Relaxed structures: GaAs0.6875Sb0.3125/Al0.1875Ga0.8125As0.9375Sb0.0625 on AlAs0.875Sb0.125(001)

Each layer is strained to the substrate's lattice, and an alloy is one quasirandom cell.

Bulk Al0.1875Ga0.8125As0.9375Sb0.0625, strained in its (001) plane (3 Al, 15 As, 13 Ga and 1 Sb atoms), relaxed in r2SCAN+rVV10:
32
Lattice="8.1006 0 0 0 8.1006 0 0 0 11.2874" pbc="T T T"
Al 0.102 0 0.617
Ga 3.967 0.001 0.635
Ga 0.002 4.047 0.706
Ga 4.048 4.048 0.706
Sb 6.08 0.003 2.117
As 2.025 4.051 2.117
As 6.075 4.051 2.121
As 2.024 8.098 2.121
Ga 2.025 2.031 3.527
Al 2.026 6.07 3.53
Ga 6.072 2.113 3.605
Ga 6.072 5.991 3.607
As 0.013 2.042 4.963
As 4.035 2.043 4.965
As 0.015 6.059 4.963
As 4.033 6.058 4.965
Ga 4.051 0.001 6.352
Ga 8.098 0.002 6.352
Ga 0.012 4.049 6.374
Ga 4.037 4.049 6.374
As 2.025 0.001 7.76
As 6.075 0.001 7.761
As 6.073 4.049 7.762
As 2.026 4.053 7.759
Ga 2.026 2.044 9.141
Al 2.025 6.06 9.146
Ga 6.073 2.026 9.168
Ga 6.073 6.074 9.168
As 0.015 2.043 10.553
As 4.034 2.039 10.556
As 0.016 6.055 10.553
As 4.033 6.059 10.556

A superlattice of the two layers (5 Al, 40 As, 43 Ga and 8 Sb atoms), relaxed in r2SCAN:
96
Lattice="8.1006 0 0 0 8.1006 0 0 0 34.4935" pbc="T T T"
Ga 0.076 8.094 0.718
Ga 3.967 8.095 0.712
Ga 0.029 4.054 0.865
Ga 4.021 4.051 0.86
As 2.027 8.093 2.191
Sb 6.068 8.095 2.228
As 2.028 4.055 2.293
As 6.071 4.051 2.256
Ga 2.025 1.992 3.634
Ga 6.072 2.103 3.733
Ga 6.065 5.992 3.749
Ga 2.035 6.106 3.659
As 0.029 2.017 5.079
As 4.018 2.017 5.087
As 0.028 6.082 5.088
As 4.02 6.079 5.135
Ga 0.091 4.047 6.449
Ga 0.005 0.002 6.513
Ga 4.046 0.025 6.55
Ga 3.948 4.022 6.49
As 2 4.024 7.946
As 2.006 0.019 7.955
As 6.096 0.033 7.952
Sb 6.089 4.035 7.973
Ga 2.021 6.057 9.307
Ga 1.951 2.035 9.405
Ga 6.075 6.192 9.416
Ga 6.177 1.929 9.512
As 0.046 2.02 10.969
Sb 4.029 2.013 10.977
Sb 0.034 6.085 10.962
Sb 4.013 6.08 10.969
Ga 0.118 0.092 12.471
Ga 8.093 3.966 12.494
Ga 4.07 4.045 12.585
Ga 3.912 8.097 12.572
As 2.01 4.032 13.924
As 1.989 0.021 14.041
Sb 6.091 0.012 13.977
As 6.1 4.023 13.985
Ga 2.023 2.08 15.406
Ga 1.999 6.025 15.368
Ga 6.075 2.105 15.505
Ga 6.102 5.982 15.465
As 4.017 6.03 16.803
As 0.034 2.072 16.857
As 4.016 2.068 16.85
As 0.036 6.027 16.852
Al 0.11 0 18.176
Ga 3.961 8.09 18.172
Ga 0.025 4.049 18.321
Ga 4.026 4.059 18.298
As 2.032 4.058 19.738
As 6.07 4.057 19.703
As 2.029 8.094 19.687
Sb 6.076 8.096 19.67
Ga 2.03 2.021 21.116
Al 2.028 6.083 21.128
Ga 6.068 2.105 21.176
Ga 6.071 5.997 21.191
As 0.008 2.037 22.547
As 4.039 2.036 22.557
As 0.012 6.065 22.556
As 4.035 6.064 22.562
Ga 4.053 0.002 23.957
Ga 8.096 0.004 23.951
Ga 0.01 4.048 23.966
Ga 4.038 4.048 23.969
As 2.023 0.001 25.363
As 6.076 0.002 25.365
As 6.074 4.048 25.365
As 2.025 4.054 25.36
Ga 2.025 2.043 26.75
Ga 6.073 2.024 26.775
Al 2.024 6.062 26.755
Ga 6.073 6.077 26.775
As 0.012 2.037 28.165
As 4.036 2.034 28.168
As 0.013 6.061 28.166
As 4.035 6.064 28.166
Al 0.101 0.001 29.532
Ga 3.97 0.001 29.551
Ga 4.056 4.049 29.598
Ga 8.094 4.047 29.599
As 2.024 0.001 31.04
As 6.074 4.05 31.032
As 2.024 4.054 30.985
Sb 6.082 0.004 31.05
Ga 2.025 2.063 32.421
Al 2.024 6.044 32.42
Ga 6.07 2.123 32.539
Ga 6.073 5.981 32.535
As 0.034 2.07 33.886
As 4.011 2.071 33.884
As 0.036 6.026 33.877
As 4.011 6.023 33.875
